Relaxed structures from a DFT study of Ti(CH3)CpCl2 adsorbed on Al-terminated γ-TiAl(110)

They can include metastable forms and reference structures, such as a clean host or a free molecule. Learned potentials proposed many of the starting structures, and made any amorphous part.

A slab (Al48C6Cl2H8Ti37, net moment 0.3 μB), relaxed in rev-vdW-DF2 with the first 48 atoms held:
101
Lattice="12.1905 0 0 -4.0635 11.2331 0 0 0 27.5" pbc="T T F"
Al 0 1.404 6
Al 4.064 1.404 6
Al 8.127 1.404 6
Al 0 4.212 6
Al 4.064 4.212 6
Al 8.127 4.212 6
Al 0 7.021 6
Al 4.064 7.021 6
Al 8.127 7.021 6
Al 0 9.829 6
Al 4.064 9.829 6
Al 8.127 9.829 6
Ti 2.032 0 7.404
Ti 6.095 0 7.404
Ti 10.159 0 7.404
Ti 2.032 2.808 7.404
Ti 6.095 2.808 7.404
Ti 10.159 2.808 7.404
Ti -2.032 5.617 7.404
Ti 2.032 5.617 7.404
Ti 6.095 5.617 7.404
Ti -2.032 8.425 7.404
Ti 2.032 8.425 7.404
Ti 6.095 8.425 7.404
Al 0 1.404 8.808
Al 4.064 1.404 8.808
Al 8.127 1.404 8.808
Al 0 4.212 8.808
Al 4.064 4.212 8.808
Al 8.127 4.212 8.808
Al 0 7.021 8.808
Al 4.064 7.021 8.808
Al 8.127 7.021 8.808
Al 0 9.829 8.808
Al 4.064 9.829 8.808
Al 8.127 9.829 8.808
Ti 2.032 0 10.212
Ti 6.095 0 10.212
Ti 10.159 0 10.212
Ti 2.032 2.808 10.212
Ti 6.095 2.808 10.212
Ti 10.159 2.808 10.212
Ti -2.032 5.617 10.212
Ti 2.032 5.617 10.212
Ti 6.095 5.617 10.212
Ti -2.032 8.425 10.212
Ti 2.032 8.425 10.212
Ti 6.095 8.425 10.212
Al 0.001 1.405 11.635
Al 4.067 1.407 11.633
Al 8.124 1.398 11.637
Al 0 4.21 11.629
Al 4.065 4.225 11.641
Al 8.126 4.21 11.63
Al -0.005 7.021 11.636
Al 8.131 7.02 11.634
Al -0.001 9.83 11.633
Al 4.062 9.818 11.646
Al 8.129 9.832 11.63
Al 4.064 7.025 11.652
Ti 2.038 0.01 13.037
Ti 2.046 2.818 13.04
Ti 6.089 2.813 13.044
Ti 10.154 2.799 13.039
Ti 10.156 5.614 13.038
Ti -2.034 8.422 13.041
Ti 2.004 5.631 13.067
Ti 6.122 5.63 13.066
Ti 1.992 8.414 13.078
Ti 6.136 8.417 13.072
Ti 2.028 11.225 13.05
Ti 6.094 11.226 13.05
Al -0.001 4.201 14.338
Al 8.133 4.204 14.344
Al 0.006 1.409 14.358
Al 4.064 1.411 14.365
Al 8.122 1.398 14.366
Al 4.066 4.23 14.369
Al 4.066 7.026 14.383
Al -0.018 9.838 14.366
Al 4.063 9.815 14.371
Al 8.147 9.847 14.359
Al -0.054 7.012 14.475
Al 8.172 7.018 14.475
H 10.588 3.658 16.857
Cl -0.21 7.014 17.069
Cl 8.22 7.253 17.05
H 8.034 4.129 17.551
C 10.251 4.019 17.829
C 8.903 4.268 18.192
Ti -2.147 6.335 18.154
C -1.116 4.372 18.932
H -0.03 4.327 18.953
H -2.034 8.649 19.182
C 8.891 4.78 19.514
C -2.017 7.695 19.742
C 10.233 4.845 19.973
H 8.012 5.109 20.063
H -1.073 7.634 20.306
H 9.327 7.671 20.443
H -1.633 5.202 20.945

A slab (Al48C6Cl2H8Ti37), relaxed in rev-vdW-DF2 with the first 48 atoms held:
101
Lattice="12.1905 0 0 -4.0635 11.2331 0 0 0 27.5" pbc="T T F"
Al 0 1.404 6
Al 4.064 1.404 6
Al 8.127 1.404 6
Al 0 4.212 6
Al 4.064 4.212 6
Al 8.127 4.212 6
Al 0 7.021 6
Al 4.064 7.021 6
Al 8.127 7.021 6
Al 0 9.829 6
Al 4.064 9.829 6
Al 8.127 9.829 6
Ti 2.032 0 7.404
Ti 6.095 0 7.404
Ti 10.159 0 7.404
Ti 2.032 2.808 7.404
Ti 6.095 2.808 7.404
Ti 10.159 2.808 7.404
Ti -2.032 5.617 7.404
Ti 2.032 5.617 7.404
Ti 6.095 5.617 7.404
Ti -2.032 8.425 7.404
Ti 2.032 8.425 7.404
Ti 6.095 8.425 7.404
Al 0 1.404 8.808
Al 4.064 1.404 8.808
Al 8.127 1.404 8.808
Al 0 4.212 8.808
Al 4.064 4.212 8.808
Al 8.127 4.212 8.808
Al 0 7.021 8.808
Al 4.064 7.021 8.808
Al 8.127 7.021 8.808
Al 0 9.829 8.808
Al 4.064 9.829 8.808
Al 8.127 9.829 8.808
Ti 2.032 0 10.212
Ti 6.095 0 10.212
Ti 10.159 0 10.212
Ti 2.032 2.808 10.212
Ti 6.095 2.808 10.212
Ti 10.159 2.808 10.212
Ti -2.032 5.617 10.212
Ti 2.032 5.617 10.212
Ti 6.095 5.617 10.212
Ti -2.032 8.425 10.212
Ti 2.032 8.425 10.212
Ti 6.095 8.425 10.212
Al 4.058 1.39 11.647
Al 8.131 1.414 11.621
Al 0.012 4.206 11.626
Al 4.056 4.209 11.632
Al 8.126 4.213 11.625
Al -0.001 7.026 11.625
Al 4.058 7.027 11.632
Al 8.13 7.019 11.619
Al -0.008 9.845 11.645
Al 4.063 9.815 11.628
Al 8.135 9.842 11.629
Al 0.009 1.403 11.651
Ti 10.117 0 13.02
Ti 6.09 2.805 13.027
Ti 10.169 2.807 13.045
Ti -2.027 5.623 13.02
Ti 2.043 5.616 13.035
Ti 6.074 5.617 13.034
Ti 6.127 8.429 13.041
Ti -2.031 8.451 13.042
Ti 2.092 11.227 13.032
Ti 2.082 2.781 13.1
Ti 1.986 8.444 13.066
Ti 2.004 0.016 13.183
Al 0.001 4.235 14.31
Al 8.127 4.213 14.332
Al -0.006 7.012 14.342
Al 4.067 7.045 14.334
Al 8.123 6.991 14.325
Al 8.138 1.415 14.37
Al 4.071 9.821 14.374
Al 8.051 9.802 14.45
Al -0.053 1.428 14.519
Al 4.151 1.401 14.476
Al 4.024 4.222 14.461
Al 0.029 9.838 14.505
Ti 1.898 0.114 15.89
H 6.138 3.305 16.486
C 0.102 1.467 16.654
C 5.115 3.029 16.727
H 11.245 1.147 16.787
H 0.156 2.553 16.806
Cl 8.467 9.647 16.758
Cl -0.429 9.828 16.82
H 5.25 0.82 16.938
C 4.637 1.716 16.871
C 4.028 3.933 16.932
H 4.109 5.016 17.02
C 3.232 1.802 17.214
C 2.886 3.172 17.259
H 0.615 1.009 17.523
H 1.913 3.582 17.514
H 2.732 1.036 17.819

A slab (Al48C6Cl2H8Ti37), relaxed in rev-vdW-DF2 with the first 48 atoms held:
101
Lattice="12.1905 0 0 -4.0635 11.2331 0 0 0 27.5" pbc="T T F"
Al 0 1.404 6
Al 4.064 1.404 6
Al 8.127 1.404 6
Al 0 4.212 6
Al 4.064 4.212 6
Al 8.127 4.212 6
Al 0 7.021 6
Al 4.064 7.021 6
Al 8.127 7.021 6
Al 0 9.829 6
Al 4.064 9.829 6
Al 8.127 9.829 6
Ti 2.032 0 7.404
Ti 6.095 0 7.404
Ti 10.159 0 7.404
Ti 2.032 2.808 7.404
Ti 6.095 2.808 7.404
Ti 10.159 2.808 7.404
Ti -2.032 5.617 7.404
Ti 2.032 5.617 7.404
Ti 6.095 5.617 7.404
Ti -2.032 8.425 7.404
Ti 2.032 8.425 7.404
Ti 6.095 8.425 7.404
Al 0 1.404 8.808
Al 4.064 1.404 8.808
Al 8.127 1.404 8.808
Al 0 4.212 8.808
Al 4.064 4.212 8.808
Al 8.127 4.212 8.808
Al 0 7.021 8.808
Al 4.064 7.021 8.808
Al 8.127 7.021 8.808
Al 0 9.829 8.808
Al 4.064 9.829 8.808
Al 8.127 9.829 8.808
Ti 2.032 0 10.212
Ti 6.095 0 10.212
Ti 10.159 0 10.212
Ti 2.032 2.808 10.212
Ti 6.095 2.808 10.212
Ti 10.159 2.808 10.212
Ti -2.032 5.617 10.212
Ti 2.032 5.617 10.212
Ti 6.095 5.617 10.212
Ti -2.032 8.425 10.212
Ti 2.032 8.425 10.212
Ti 6.095 8.425 10.212
Al -0.001 1.405 11.618
Al 4.062 1.399 11.636
Al 8.13 1.402 11.635
Al 0.001 4.217 11.629
Al 4.065 4.209 11.63
Al 8.123 4.217 11.63
Al 0.004 7.022 11.63
Al 4.071 7.029 11.64
Al -0.002 9.835 11.634
Al 4.077 9.828 11.637
Al 8.116 9.807 11.64
Al 8.111 7.023 11.651
Ti 2.025 2.806 13.029
Ti 6.098 2.807 13.047
Ti 10.168 2.812 13.027
Ti -2.021 5.625 13.048
Ti 2.042 5.622 13.038
Ti -2.01 8.42 13.04
Ti 2.018 8.437 13.041
Ti 6.118 11.223 13.034
Ti 6.104 -0.001 13.057
Ti 6.062 5.619 13.077
Ti -2.068 11.222 13.053
Ti 6.085 8.403 13.158
Al -0.004 1.431 14.335
Al 4.044 4.191 14.349
Al 8.147 4.202 14.323
Al 4.048 1.395 14.356
Al 8.143 1.403 14.363
Al 0.008 4.224 14.353
Al 0.024 7.023 14.379
Al 8.132 7.011 14.39
Al -0.016 9.835 14.378
Al 4.078 9.85 14.366
Al 4.032 7.021 14.502
Al 8.152 9.816 14.502
H 6.527 4.995 16.737
H 8.938 6.263 16.681
Cl 3.884 7.286 16.765
Ti 6.314 8.029 16.83
Cl 7.959 10.002 16.754
H 4.944 10.186 17.243
C 8.09 6.5 17.323
C 6.856 5.792 17.403
C 5.361 9.537 18.041
C 8.093 7.478 18.353
C 6.121 6.327 18.488
H 8.893 8.184 18.549
H 4.535 9.158 18.656
H 6.038 10.147 18.653
H 5.131 6.011 18.801
C 6.875 7.38 19.065
H 6.577 7.991 19.91

A slab (Al48C6Cl2H8Ti37), relaxed in rev-vdW-DF2 with the first 48 atoms held:
101
Lattice="12.1905 0 0 -4.0635 11.2331 0 0 0 27.5" pbc="T T F"
Al 0 1.404 6
Al 4.064 1.404 6
Al 8.127 1.404 6
Al 0 4.212 6
Al 4.064 4.212 6
Al 8.127 4.212 6
Al 0 7.021 6
Al 4.064 7.021 6
Al 8.127 7.021 6
Al 0 9.829 6
Al 4.064 9.829 6
Al 8.127 9.829 6
Ti 2.032 0 7.404
Ti 6.095 0 7.404
Ti 10.159 0 7.404
Ti 2.032 2.808 7.404
Ti 6.095 2.808 7.404
Ti 10.159 2.808 7.404
Ti -2.032 5.617 7.404
Ti 2.032 5.617 7.404
Ti 6.095 5.617 7.404
Ti -2.032 8.425 7.404
Ti 2.032 8.425 7.404
Ti 6.095 8.425 7.404
Al 0 1.404 8.808
Al 4.064 1.404 8.808
Al 8.127 1.404 8.808
Al 0 4.212 8.808
Al 4.064 4.212 8.808
Al 8.127 4.212 8.808
Al 0 7.021 8.808
Al 4.064 7.021 8.808
Al 8.127 7.021 8.808
Al 0 9.829 8.808
Al 4.064 9.829 8.808
Al 8.127 9.829 8.808
Ti 2.032 0 10.212
Ti 6.095 0 10.212
Ti 10.159 0 10.212
Ti 2.032 2.808 10.212
Ti 6.095 2.808 10.212
Ti 10.159 2.808 10.212
Ti -2.032 5.617 10.212
Ti 2.032 5.617 10.212
Ti 6.095 5.617 10.212
Ti -2.032 8.425 10.212
Ti 2.032 8.425 10.212
Ti 6.095 8.425 10.212
Al -0.006 1.421 11.627
Al 4.064 1.412 11.62
Al 8.132 1.385 11.625
Al 4.068 4.225 11.628
Al 8.13 4.211 11.627
Al -0.023 6.986 11.646
Al 4.07 7.041 11.65
Al 8.142 7.006 11.635
Al -0.004 9.827 11.604
Al 4.07 9.807 11.649
Al 8.132 9.835 11.617
Al -0.023 4.227 11.658
Ti 2.052 0.029 12.999
Ti 6.094 2.802 13.004
Ti 6.088 5.644 13.032
Ti -2.046 8.414 12.975
Ti 2.012 11.205 13.025
Ti 6.109 11.217 13.047
Ti 2.051 2.845 13.056
Ti 10.114 2.805 13.089
Ti 2.076 5.633 13.076
Ti 1.946 8.394 13.085
Ti 6.206 8.405 13.104
Ti 10.079 5.574 13.18
Al 0.023 1.408 14.306
Al 4.075 1.425 14.341
Al 8.098 1.351 14.328
Al 4.06 9.792 14.344
Al -0.039 9.859 14.315
Al 8.192 9.863 14.335
Al -0.003 4.234 14.404
Al 4.114 4.224 14.379
Al 4.097 7.043 14.387
Al 8.037 4.17 14.466
Al -0.026 7.01 14.476
Al 8.274 7.03 14.713
Ti 10.146 5.388 16.288
H 0.513 3.313 16.475
Cl -0.724 7.586 16.612
Cl 7.72 4.26 16.691
C 8.403 7.198 16.785
H 8.709 8.245 16.935
H 10.181 2.429 16.957
C -0.267 3.845 17.025
H 7.337 7.073 17.036
C 10.638 3.326 17.369
H 8.918 6.64 17.601
H 0.834 5.646 17.731
C -0.047 5.014 17.79
C 10.103 4.165 18.381
C -1.177 5.22 18.616
H 9.148 4.033 18.879
H -1.322 6.053 19.299

A slab (Al48C6Cl2H8Ti37, net moment 0.3 μB), relaxed in rev-vdW-DF2 with the first 48 atoms held:
101
Lattice="12.1905 0 0 -4.0635 11.2331 0 0 0 27.5" pbc="T T F"
Al 0 1.404 6
Al 4.064 1.404 6
Al 8.127 1.404 6
Al 0 4.212 6
Al 4.064 4.212 6
Al 8.127 4.212 6
Al 0 7.021 6
Al 4.064 7.021 6
Al 8.127 7.021 6
Al 0 9.829 6
Al 4.064 9.829 6
Al 8.127 9.829 6
Ti 2.032 0 7.404
Ti 6.095 0 7.404
Ti 10.159 0 7.404
Ti 2.032 2.808 7.404
Ti 6.095 2.808 7.404
Ti 10.159 2.808 7.404
Ti -2.032 5.617 7.404
Ti 2.032 5.617 7.404
Ti 6.095 5.617 7.404
Ti -2.032 8.425 7.404
Ti 2.032 8.425 7.404
Ti 6.095 8.425 7.404
Al 0 1.404 8.808
Al 4.064 1.404 8.808
Al 8.127 1.404 8.808
Al 0 4.212 8.808
Al 4.064 4.212 8.808
Al 8.127 4.212 8.808
Al 0 7.021 8.808
Al 4.064 7.021 8.808
Al 8.127 7.021 8.808
Al 0 9.829 8.808
Al 4.064 9.829 8.808
Al 8.127 9.829 8.808
Ti 2.032 0 10.212
Ti 6.095 0 10.212
Ti 10.159 0 10.212
Ti 2.032 2.808 10.212
Ti 6.095 2.808 10.212
Ti 10.159 2.808 10.212
Ti -2.032 5.617 10.212
Ti 2.032 5.617 10.212
Ti 6.095 5.617 10.212
Ti -2.032 8.425 10.212
Ti 2.032 8.425 10.212
Ti 6.095 8.425 10.212
Al -0.001 1.405 11.633
Al 4.062 1.393 11.646
Al 8.129 1.407 11.63
Al 0.003 4.216 11.633
Al 4.06 4.206 11.637
Al 8.128 4.213 11.635
Al 0.002 7.033 11.641
Al 4.062 7.018 11.63
Al 8.127 7.018 11.629
Al 4.068 9.829 11.634
Al 8.122 9.829 11.635
Al 0 9.833 11.652
Ti 10.165 2.818 13.037
Ti -2.018 5.626 13.04
Ti 2.025 5.621 13.044
Ti 6.09 5.607 13.039
Ti 6.093 8.421 13.038
Ti 6.093 11.23 13.041
Ti 2.028 2.8 13.05
Ti 6.094 2.802 13.05
Ti -2.059 8.439 13.067
Ti 2.059 8.438 13.066
Ti -2.072 11.223 13.078
Ti 2.072 11.226 13.072
Al 4.068 7.012 14.344
Al 8.127 7.009 14.337
Al -0.018 1.413 14.365
Al 4.063 1.39 14.372
Al 8.147 1.422 14.359
Al 0 4.219 14.365
Al 4.058 4.207 14.366
Al 8.133 4.217 14.358
Al 0.002 7.038 14.369
Al 0.003 9.834 14.383
Al 4.108 9.825 14.475
Al 8.073 9.82 14.475
H 6.448 6.462 16.812
Cl 7.916 9.826 17.068
Cl 4.159 10.05 17.052
H 3.927 6.952 17.609
C 6.152 6.817 17.799
C 4.822 7.076 18.217
Ti 5.984 9.132 18.153
H 8.107 7.094 18.851
C 7.022 7.151 18.872
H 10.146 0.207 19.195
C 4.866 7.576 19.543
C 6.113 10.483 19.748
C 6.227 7.622 19.949
H 4.013 7.908 20.13
H 7.062 10.426 20.303
H 5.274 10.446 20.457
H 6.592 7.969 20.911

A slab (Al48C6Cl2H8Ti37), relaxed in rev-vdW-DF2 with the first 48 atoms held:
101
Lattice="12.1905 0 0 -4.0635 11.2331 0 0 0 27.5" pbc="T T F"
Al 0 1.404 6
Al 4.064 1.404 6
Al 8.127 1.404 6
Al 0 4.212 6
Al 4.064 4.212 6
Al 8.127 4.212 6
Al 0 7.021 6
Al 4.064 7.021 6
Al 8.127 7.021 6
Al 0 9.829 6
Al 4.064 9.829 6
Al 8.127 9.829 6
Ti 2.032 0 7.404
Ti 6.095 0 7.404
Ti 10.159 0 7.404
Ti 2.032 2.808 7.404
Ti 6.095 2.808 7.404
Ti 10.159 2.808 7.404
Ti -2.032 5.617 7.404
Ti 2.032 5.617 7.404
Ti 6.095 5.617 7.404
Ti -2.032 8.425 7.404
Ti 2.032 8.425 7.404
Ti 6.095 8.425 7.404
Al 0 1.404 8.808
Al 4.064 1.404 8.808
Al 8.127 1.404 8.808
Al 0 4.212 8.808
Al 4.064 4.212 8.808
Al 8.127 4.212 8.808
Al 0 7.021 8.808
Al 4.064 7.021 8.808
Al 8.127 7.021 8.808
Al 0 9.829 8.808
Al 4.064 9.829 8.808
Al 8.127 9.829 8.808
Ti 2.032 0 10.212
Ti 6.095 0 10.212
Ti 10.159 0 10.212
Ti 2.032 2.808 10.212
Ti 6.095 2.808 10.212
Ti 10.159 2.808 10.212
Ti -2.032 5.617 10.212
Ti 2.032 5.617 10.212
Ti 6.095 5.617 10.212
Ti -2.032 8.425 10.212
Ti 2.032 8.425 10.212
Ti 6.095 8.425 10.212
Al 0.005 1.4 11.628
Al 4.057 1.409 11.62
Al 8.134 1.399 11.633
Al -0.003 4.215 11.622
Al 4.06 4.22 11.638
Al 8.133 4.212 11.623
Al -0.009 7.032 11.647
Al 4.059 7.009 11.635
Al 8.133 7.032 11.637
Al -0.003 9.824 11.627
Al 4.064 9.838 11.63
Al 8.134 9.813 11.644
Ti 6.072 0.001 13.041
Ti 2.019 2.807 13.032
Ti 6.1 2.813 13.027
Ti 10.17 2.801 13.036
Ti 10.145 5.634 13.041
Ti 2.07 8.424 13.04
Ti 6.042 8.42 13.041
Ti -2.031 11.216 13.042
Ti 1.988 5.633 13.069
Ti 6.129 5.629 13.06
Ti 6.152 11.213 13.065
Ti -2.024 8.434 13.161
Al 4.061 1.437 14.323
Al 8.135 1.39 14.337
Al 0.003 4.194 14.317
Al 4.06 4.226 14.345
Al 8.135 4.188 14.339
Al 4.054 7.01 14.384
Al 4.061 9.842 14.366
Al 0.079 9.865 14.432
Al -0.016 1.398 14.463
Al 0.008 7.026 14.534
Al 8.069 7.015 14.462
Al 8.099 9.82 14.526
Ti -1.966 8.422 15.849
C -0.447 6.852 16.639
H 1.699 0.855 16.742
C -3.68 10.245 16.73
C 0.694 0.441 16.763
H -0.852 5.836 16.752
H 0.641 6.827 16.831
Cl 8.555 6.94 16.812
Cl -0.375 10.013 16.779
C 11.695 1.142 16.984
C 7.077 10.156 17.004
C 10.625 0.198 17.124
H -0.582 2.22 17.116
H 6.527 9.221 17.09
H 9.579 0.454 17.28
H -3.024 9.591 17.337
H -0.834 7.446 17.496
